Relaxed point defects in ScHfRe3Al (P63mc)

Each is one defect in a periodic cell, named by the atoms that it adds and removes. Nearby atoms may have rearranged, and its site needn't be the most stable one. Unless it was free, the lattice is the bulk crystal's, which may come from another functional.

One Sc vacancy (Al8Hf8Re24Sc7), relaxed in r2SCAN:
47
Lattice="-5.2295 0 8.5774 -5.2295 0 -8.5774 5.2295 -9.0577 0" pbc="T T T"
Re -1.335 -8.284 -6.425
Re -2.611 -6.074 -6.435
Re -3.959 -3.754 -6.437
Re -5.229 -1.546 -6.428
Hf 0 -6.04 -4.97
Hf -2.616 -1.509 -4.856
Al 0 -9.057 -4.27
Al -2.616 -4.531 -4.287
Sc -2.615 -7.543 -3.728
Sc -5.229 -3.026 -3.722
Re -3.96 -5.307 -2.17
Re 0 -7.509 -2.139
Re -1.274 -5.302 -2.146
Re 1.274 -5.302 -2.146
Re -2.613 -2.984 -2.139
Re -6.571 -0.773 -2.131
Re -3.888 -0.773 -2.131
Re -1.338 -0.773 -2.132
Hf -2.673 -7.514 -0.559
Hf 2.673 -7.514 -0.559
Hf -5.229 -3.09 -0.553
Hf 0 -3.02 -0.577
Al 0 -9.057 0.013
Al -5.229 -9.027 0.015
Al -7.822 -4.542 0.006
Al -2.637 -4.542 0.006
Sc 0 -6.048 0.546
Sc -7.838 -1.504 0.561
Sc -2.621 -1.504 0.561
Re -2.618 -6.074 2.143
Re -6.503 -3.76 2.146
Re -3.956 -3.76 2.146
Re -1.271 -3.754 2.14
Re -3.894 -8.284 2.153
Re -1.338 -8.286 2.151
Re 1.338 -8.286 2.151
Re -5.229 -1.543 2.155
Hf 0 -6.04 3.7
Hf -2.613 -1.509 3.722
Al 0 -9.056 4.3
Al -2.613 -4.531 4.291
Sc -2.614 -7.543 4.849
Sc -5.229 -3.025 4.849
Re 0 -7.507 6.412
Re -1.27 -5.307 6.407
Re -2.616 -2.984 6.439
Re -3.892 -0.773 6.446

One Hf vacancy (Al8Hf7Re24Sc8), relaxed in r2SCAN:
47
Lattice="-5.2295 0 8.5774 -5.2295 0 -8.5774 5.2295 -9.0577 0" pbc="T T T"
Al -2.612 -4.527 -8.56
Re -1.339 -8.289 -6.449
Re -2.615 -6.077 -6.436
Re -3.961 -3.752 -6.42
Re -5.229 -1.549 -6.431
Hf -2.608 -1.502 -4.869
Al 0 -9.039 -4.287
Al -2.604 -4.537 -4.278
Sc -2.536 -7.502 -3.751
Sc -5.229 -3.02 -3.73
Re -6.569 -0.77 -2.151
Re -3.89 -0.77 -2.151
Re -1.341 -0.775 -2.156
Re 0 -7.508 -2.088
Re -3.954 -5.305 -2.137
Re -1.271 -5.306 -2.084
Re 1.271 -5.306 -2.084
Re -2.611 -2.985 -2.146
Hf -2.614 -7.542 -0.583
Hf 2.614 -7.542 -0.583
Hf -5.229 -3.026 -0.587
Hf 0 -3.026 -0.588
Al -2.618 -4.527 0.018
Al -5.229 -0.005 0.013
Sc -7.845 -1.508 0.542
Sc -2.614 -1.508 0.542
Sc 0 -6.041 0.576
Sc -5.229 -6.041 0.664
Re -3.89 -8.289 2.129
Re -1.339 -8.286 2.148
Re 1.339 -8.286 2.148
Re -2.615 -6.077 2.141
Re -6.503 -3.755 2.136
Re -3.956 -3.755 2.136
Re -5.229 -1.544 2.144
Re -1.268 -3.752 2.157
Hf 0 -6.049 3.723
Hf -2.621 -1.502 3.708
Al 0 -9.057 4.295
Al -2.625 -4.537 4.299
Sc -2.694 -7.502 4.826
Sc -5.229 -3.113 4.819
Re 0 -7.508 6.43
Re -1.276 -5.305 6.44
Re -2.618 -2.985 6.431
Re -3.888 -0.775 6.421
Al -5.229 0.001 8.57

One Re vacancy (Al8Hf8Re23Sc8), relaxed in r2SCAN:
47
Lattice="-5.2295 0 8.5774 -5.2295 0 -8.5774 5.2295 -9.0577 0" pbc="T T T"
Al -2.615 -4.531 -8.566
Re -1.33 -8.289 -6.424
Re -2.617 -6.086 -6.43
Re -3.952 -3.756 -6.431
Re -5.218 -1.541 -6.428
Hf 0.02 -6.049 -4.878
Hf -2.635 -1.552 -4.845
Al 0.015 -9.056 -4.274
Al -2.61 -4.532 -4.283
Sc -2.613 -7.551 -3.728
Sc -5.239 -3.014 -3.724
Re -1.342 -0.764 -2.158
Re -0.004 -7.514 -2.12
Re -3.955 -5.304 -2.142
Re -1.277 -5.298 -2.147
Re 1.276 -5.307 -2.143
Re -2.615 -2.979 -2.145
Re -6.573 -0.764 -2.115
Re -3.892 -0.776 -2.129
Hf -2.651 -7.528 -0.599
Hf 2.612 -7.547 -0.579
Hf -5.236 -3.016 -0.575
Hf -0.003 -3.018 -0.584
Al -5.218 -9.052 0.011
Al -2.611 -4.544 0.015
Al -0.001 -9.055 0.053
Sc -5.22 -6.046 0.571
Sc 0.01 -6.014 0.553
Sc -7.86 -1.531 0.557
Sc -2.615 -1.51 0.557
Re -3.81 -8.263 2.148
Re -2.596 -6.159 2.146
Re -1.275 -3.767 2.147
Re -6.496 -3.747 2.147
Re 1.322 -8.311 2.161
Re -3.944 -3.763 2.152
Re -5.214 -1.518 2.161
Hf 0.027 -5.997 3.732
Hf -2.625 -1.506 3.713
Al -0.033 -9.037 4.253
Al -2.603 -4.546 4.293
Sc -5.227 -3.019 4.847
Sc -2.627 -7.54 4.854
Re -0.008 -7.515 6.423
Re -1.276 -5.297 6.444
Re -2.616 -2.979 6.439
Re -3.894 -0.774 6.426

One Al vacancy (Al7Hf8Re24Sc8), relaxed in r2SCAN:
47
Lattice="-5.2295 0 8.5774 -5.2295 0 -8.5774 5.2295 -9.0577 0" pbc="T T T"
Al -2.616 -4.529 -8.569
Re -1.311 -8.301 -6.463
Re -5.229 -1.51 -6.459
Re -2.611 -6.087 -6.436
Re -3.96 -3.748 -6.433
Hf 0 -6.044 -4.877
Hf -2.617 -1.505 -4.877
Al 0 -9.053 -4.294
Al -2.609 -4.529 -4.28
Sc -2.614 -7.555 -3.725
Sc -5.229 -3.013 -3.736
Re 0 -7.518 -2.147
Re -3.961 -5.309 -2.139
Re -1.277 -5.301 -2.142
Re 1.277 -5.301 -2.142
Re -2.612 -2.97 -2.138
Re -6.578 -0.775 -2.141
Re -3.881 -0.775 -2.141
Re -1.309 -0.756 -2.103
Hf -2.615 -7.543 -0.584
Hf 2.615 -7.543 -0.584
Hf -5.229 -3.023 -0.579
Hf 0 -3.023 -0.579
Al 0 -9.056 0.009
Al -2.613 -4.529 0.008
Sc -5.229 -6.043 0.557
Sc 0 -6.036 0.56
Sc -7.852 -1.508 0.56
Sc -2.607 -1.508 0.56
Re -3.919 -8.301 2.114
Re -1.348 -8.284 2.148
Re 1.348 -8.284 2.148
Re -2.618 -6.087 2.142
Re -6.505 -3.756 2.146
Re -3.954 -3.756 2.146
Re -1.269 -3.748 2.145
Re -5.229 -1.54 2.152
Hf 0 -6.041 3.714
Hf -2.613 -1.505 3.7
Al -2.621 -4.529 4.297
Al -5.229 -0.003 4.314
Sc -2.616 -7.555 4.852
Sc -5.229 -3.014 4.858
Re -1.268 -5.309 6.438
Re -2.618 -2.97 6.44
Re 0 -7.549 6.471
Re -3.921 -0.756 6.474
